Relaxed surfaces of Mg4PdGa3 (Pmm2)

Miller indices refer to the conventional cell with roughly a = 3.3 Å, b = 4.4 Å, c = 10.4 Å. A slab's termination, or an adsorbate's site, needn't be the most stable one. Unless it was free, the lattice is the bulk crystal's, which may come from another functional.

A (001) slab (6 Ga, 8 Mg and 2 Pd atoms), relaxed in r2SCAN with the first 8 atoms held:
16
Lattice="3.2647 0 0 0 4.3075 0 0 0 33.1191" pbc="T T F"
Mg 0 0 12.097
Ga 1.632 2.154 13.144
Ga 1.632 0 14.654
Mg 0 2.154 15.603
Mg 1.632 0 17.516
Ga 0 2.154 18.354
Pd 0 0 19.756
Mg 1.632 2.154 20.666
Mg 1.632 0 7.302
Ga 0 2.154 7.883
Pd 0 0 9.435
Mg 1.632 2.154 10.269
Mg 0 0 22.484
Ga 1.632 2.154 23.487
Ga 1.632 0 25.133
Mg 0 2.154 25.904

A (111) slab (15 Ga, 20 Mg and 5 Pd atoms), relaxed in r2SCAN with the first 12 atoms held:
40
Lattice="5.4049 0 0 1.972 10.6776 0 0 0 25.334" pbc="T T F"
Ga 5.149 5.094 10.604
Ga 6.135 10.401 10.596
Ga 0.475 0.871 12.226
Pd 1.461 6.136 12.207
Mg 4.163 7.019 12.429
Mg 3.177 1.792 12.457
Mg 5.88 3.647 12.923
Mg 6.866 8.752 12.864
Ga 3.177 4.46 13.127
Ga 4.163 9.767 13.119
Ga 3.908 0.237 14.749
Pd 4.894 5.502 14.73
Ga 4.196 2.099 7.312
Mg 1.558 2.994 7.361
Mg 2.507 8.253 7.537
Mg 5.209 10.099 7.611
Pd 5.186 7.475 7.731
Mg 4.248 4.871 7.809
Ga 0.543 0.354 8.014
Ga 1.494 5.68 8.082
Ga 2.491 1.477 9.619
Pd 3.321 6.696 9.72
Mg 5.207 2.411 9.977
Mg 6.152 7.677 10.083
Mg 3.47 9.384 10.292
Mg 2.44 4.22 10.393
Mg 2.161 6.404 14.946
Mg 1.195 1.145 15.01
Mg 4.802 8.13 15.328
Mg 3.891 2.959 15.393
Ga 1.172 3.853 15.733
Ga 2.109 9.16 15.74
Pd 3.086 4.891 17.114
Ga 4.092 10.321 17.291
Mg 5.745 5.834 17.52
Mg 4.82 0.556 17.692
Mg 3.059 7.491 17.889
Mg 2.048 2.462 17.999
Ga 5.817 8.572 17.993
Ga 4.788 3.299 18.087

A (110) slab (15 Ga, 20 Mg and 5 Pd atoms), relaxed in r2SCAN with the first 16 atoms held:
40
Lattice="5.4049 0 0 0 10.3558 0 0 0 26.0284" pbc="T T F"
Ga 2.447 2.533 11.063
Mg 5.149 3.482 11.063
Mg 2.447 5.394 11.063
Ga 5.149 6.233 11.063
Ga 4.163 1.022 12.364
Pd 1.461 7.634 12.364
Mg 4.163 8.544 12.364
Mg 1.461 10.331 12.364
Ga 0.475 2.533 13.665
Mg 3.177 3.482 13.665
Mg 0.475 5.394 13.665
Ga 3.177 6.233 13.665
Ga 2.192 1.022 14.966
Pd 4.894 7.634 14.966
Mg 2.192 8.544 14.966
Mg 4.894 10.331 14.966
Mg 5.338 0.096 7.117
Ga 2.594 1.032 7.279
Mg 2.566 8.607 7.302
Pd 5.238 7.884 7.671
Mg 1.575 3.496 8.29
Ga 4.288 2.54 8.441
Mg 4.308 5.376 8.391
Ga 1.556 6.233 8.423
Ga 0.861 1.046 9.667
Pd 3.369 7.584 9.791
Mg 3.589 10.308 9.795
Mg 0.803 8.6 9.93
Mg 1.1 3.5 16.204
Mg 3.862 5.323 16.217
Ga 1.157 6.28 16.333
Ga 3.81 2.5 16.356
Pd 3.068 7.602 17.443
Ga 0.36 1.053 17.603
Mg 0.318 8.616 17.584
Mg 3.055 10.302 17.721
Ga 2.132 2.556 18.714
Ga 4.78 6.29 18.761
Mg 4.767 3.495 18.888
Mg 2.037 5.433 18.862

A (101) slab (12 Ga, 16 Mg and 4 Pd atoms), relaxed in r2SCAN with the first 12 atoms held:
32
Lattice="4.3075 0 0 0 10.8582 0 0 0 25.8275" pbc="T T F"
Ga 2.154 3.981 11.136
Ga 2.154 9.379 11.126
Pd 0 5.318 11.557
Ga 0 10.82 11.58
Mg 0 2.691 12.44
Mg 0 7.89 12.368
Mg 2.154 0.376 13.422
Mg 2.154 5.695 13.387
Ga 2.154 3 14.249
Ga 2.154 8.397 14.239
Pd 0 4.336 14.67
Ga 0 9.838 14.694
Mg 2.154 2.407 7.32
Mg 2.154 7.725 7.509
Ga 2.154 10.451 7.738
Ga 2.154 5.044 8.067
Ga 0 0.943 8.262
Pd 0 6.351 8.649
Mg 0 9.049 9.207
Mg 0 3.648 9.28
Mg 2.154 1.299 10.246
Mg 2.154 6.714 10.392
Mg 0 1.644 15.461
Mg 0 6.968 15.504
Mg 2.154 4.739 16.484
Mg 2.154 10.123 16.627
Ga 2.154 2.083 17.488
Pd 0 3.291 17.508
Ga 2.154 7.408 17.568
Ga 0 8.734 18.017
Mg 0 0.635 18.443
Mg 0 5.808 18.409

A (100) slab (12 Ga, 16 Mg and 4 Pd atoms), relaxed in r2SCAN with the first 16 atoms held:
32
Lattice="4.3075 0 0 0 10.3558 0 0 0 25.7465" pbc="T T F"
Mg 2.154 3.482 10.425
Ga 2.154 6.233 10.425
Pd 0 7.634 10.425
Mg 0 10.331 10.425
Ga 2.154 1.022 12.057
Ga 0 2.533 12.057
Mg 0 5.394 12.057
Mg 2.154 8.544 12.057
Mg 2.154 3.482 13.689
Ga 2.154 6.233 13.689
Pd 0 7.634 13.689
Mg 0 10.331 13.689
Ga 2.154 1.022 15.322
Ga 0 2.533 15.322
Mg 0 5.394 15.322
Mg 2.154 8.544 15.322
Ga 2.154 6.447 7.072
Mg 2.154 3.607 7.185
Mg 0 10.279 7.243
Pd 0 7.639 7.515
Ga 0 2.524 8.591
Ga 2.154 1.067 8.668
Mg 0 5.322 8.769
Mg 2.154 8.629 8.862
Mg 2.154 3.453 17.021
Ga 2.154 6.227 17.029
Pd 0 7.617 16.975
Mg 0 10.353 16.995
Mg 2.154 8.645 18.382
Mg 0 5.276 18.467
Ga 2.154 1.057 18.594
Ga 0 2.462 18.563

A (102) slab (12 Ga, 16 Mg and 4 Pd atoms), relaxed in r2SCAN with the first 12 atoms held:
32
Lattice="4.3075 0 0 0 12.2424 0 0 0 24.9387" pbc="T T F"
Pd 0 2.975 10.817
Mg 0 0.21 11.003
Ga 2.154 7.013 11.433
Mg 2.154 9.964 11.364
Ga 0 8.291 12.239
Mg 0 5.257 12.255
Mg 2.154 2.874 12.683
Ga 2.154 0.049 12.831
Pd 0 1.234 13.579
Mg 0 10.711 13.765
Mg 2.154 8.223 14.126
Ga 2.154 5.271 14.195
Ga 2.154 3.512 7.508
Mg 2.154 6.279 7.493
Mg 0 1.894 8.207
Pd 0 4.665 8.233
Ga 2.154 8.848 8.526
Mg 2.154 11.685 8.569
Ga 0 10.077 9.315
Mg 0 7.121 9.49
Ga 2.154 1.82 9.989
Mg 2.154 4.642 10.094
Mg 0 3.55 14.99
Ga 0 6.564 14.962
Mg 2.154 1.149 15.437
Ga 2.154 10.586 15.881
Pd 0 11.776 16.147
Mg 0 8.96 16.474
Mg 2.154 6.465 16.911
Ga 2.154 3.558 17.092
Mg 0 1.805 17.562
Ga 0 4.812 17.719

A (112) slab (15 Ga, 20 Mg and 5 Pd atoms), relaxed in r2SCAN with the first 16 atoms held:
40
Lattice="5.4049 0 0 -1.461 11.5897 0 0 0 25.3003" pbc="T T F"
Mg 3.433 8.063 10.696
Ga -0.986 10.932 10.682
Mg 3.177 0.191 11.108
Ga 0.731 8.998 11.166
Pd 1.461 4.485 11.81
Mg 0.475 1.899 11.966
Mg 4.163 5.298 12.218
Ga 3.177 2.649 12.343
Mg 1.461 6.895 13.021
Ga 2.447 9.764 13.006
Mg -0.255 10.612 13.433
Ga 4.163 7.83 13.491
Pd 4.894 3.317 14.135
Mg 3.908 0.731 14.291
Mg 2.192 4.13 14.543
Ga 1.206 1.481 14.668
Mg 4.063 4.408 7.337
Ga 1.352 4.868 7.711
Pd -0.251 6.806 7.754
Mg 2.469 7.526 7.76
Ga 2.368 0.44 8.335
Mg -0.177 9.382 8.272
Mg 5.135 1.258 8.672
Ga 2.55 10.145 8.85
Mg 2.405 2.956 9.591
Pd 3.227 5.584 9.622
Ga -0.274 3.805 9.926
Mg 0.664 6.461 10.098
Mg -0.538 5.744 15.262
Ga 0.426 8.62 15.442
Ga 2.183 6.68 15.745
Mg 3.15 9.55 15.836
Pd 3.052 2.24 16.333
Mg 0.484 11.285 16.758
Mg 0.339 3.028 16.899
Ga 4.689 0.471 17.075
Mg 3.061 4.645 17.603
Ga 4.135 7.505 17.572
Ga 0.432 5.639 17.988
Mg 1.502 8.206 18.091

A (103) slab (15 Ga, 20 Mg and 5 Pd atoms), relaxed in r2SCAN with the first 12 atoms held:
40
Lattice="4.3075 0 0 0 14.2537 0 0 0 24.8457" pbc="T T F"
Pd 0 5.546 10.517
Ga 0 12.729 10.57
Ga 2.154 2.285 11.927
Ga 2.154 9.388 11.904
Mg 2.154 5.086 12.329
Mg 0 7.506 12.371
Mg 2.154 12.297 12.408
Mg 0 0.554 12.536
Pd 0 3.303 12.889
Ga 0 10.486 12.942
Ga 2.154 0.042 14.298
Ga 2.154 7.145 14.276
Ga 2.154 13.777 7.16
Ga 2.154 6.679 7.315
Mg 2.154 2.412 7.699
Mg 0 12.019 7.677
Mg 0 4.983 7.775
Mg 2.154 9.428 7.771
Ga 0 0.683 8.055
Pd 0 7.688 8.222
Ga 2.154 4.505 9.507
Ga 2.154 11.598 9.546
Mg 2.154 0.272 10.033
Mg 0 9.729 10.009
Mg 0 2.773 10.14
Mg 2.154 7.295 10.082
Mg 2.154 2.864 14.689
Mg 0 5.287 14.687
Mg 2.154 10.071 14.836
Mg 0 12.536 14.846
Pd 0 1.074 15.307
Ga 0 8.241 15.338
Ga 2.154 4.965 16.765
Ga 2.154 12.07 16.888
Mg 2.154 0.646 17.031
Mg 0 3.148 16.978
Mg 2.154 7.89 17.237
Mg 0 10.369 17.267
Pd 0 13.163 17.336
Ga 0 6.106 17.558
